Relaxed crystal structures

Fe17Al36 (P4/mmm), no spin, relaxed in r2SCAN:
{"group": "P4/mmm", "cell": {"a": 8.881, "c": 8.53}, "sites": [["Fe", "4l", 0.3353, 0, 0], ["Fe", "4j", 0.3324, 0.3324, 0], ["Fe", "4k", 0.167, 0.167, 0.5], ["Fe", "4o", 0.1662, 0.5, 0.5], ["Fe", "1d", 0.5, 0.5, 0.5], ["Al", "2g", 0, 0, 0.3539], ["Al", "8s", 0.3322, 0, 0.3469], ["Al", "8r", 0.3325, 0.3325, 0.3473], ["Al", "8r", 0.1624, 0.1624, 0.1487], ["Al", "8t", 0.1664, 0.5, 0.1519], ["Al", "2h", 0.5, 0.5, 0.1518]]}

VWMn2Fe2AlSi (P-4m2), relaxed in r2SCAN:
{"group": "P-4m2", "cell": {"a": 4.033, "c": 5.706}, "sites": [["Si", "1a", 0, 0, 0], ["V", "1b", 0.5, 0.5, 0], ["Al", "1c", 0.5, 0.5, 0.5], ["W", "1d", 0, 0, 0.5], ["Fe", "2g", 0, 0.5, 0.2439], ["Mn", "2g", 0, 0.5, 0.7587]]}

TiWFe4Al2 (P4/mmm), relaxed in r2SCANh:
{"group": "P4/mmm", "cell": {"a": 4.074, "c": 5.754}, "sites": [["Al", "1a", 0, 0, 0], ["Ti", "1c", 0.5, 0.5, 0], ["Al", "1d", 0.5, 0.5, 0.5], ["W", "1b", 0, 0, 0.5], ["Fe", "4i", 0, 0.5, 0.2539]]}

Ti3Fe3AlSb3 (Imm2), relaxed in r2SCAN:
{"group": "Imm2", "cell": {"a": 4.179, "b": 12.517, "c": 6.113}, "sites": [["Al", "2a", 0, 0, 0], ["Fe", "2a", 0, 0, 0.4855], ["Fe", "4d", 0, 0.3469, 0.496], ["Ti", "2b", 0, 0.5, 0.7621], ["Ti", "4d", 0, 0.1703, 0.7348], ["Sb", "2b", 0, 0.5, 0.2132], ["Sb", "4d", 0, 0.1761, 0.2589]]}

TiW2MnFe5Al3 (I-4m2), relaxed in r2SCAN:
{"group": "I-4m2", "cell": {"a": 4.097, "c": 17.369}, "sites": [["Ti", "2a", 0, 0, 0], ["Al", "2b", 0, 0, 0.5], ["Al", "4e", 0, 0, 0.166], ["W", "4e", 0, 0, 0.3341], ["Mn", "2c", 0, 0.5, 0.25], ["Fe", "2d", 0, 0.5, 0.75], ["Fe", "4f", 0, 0.5, 0.084], ["Fe", "4f", 0, 0.5, 0.9153]]}
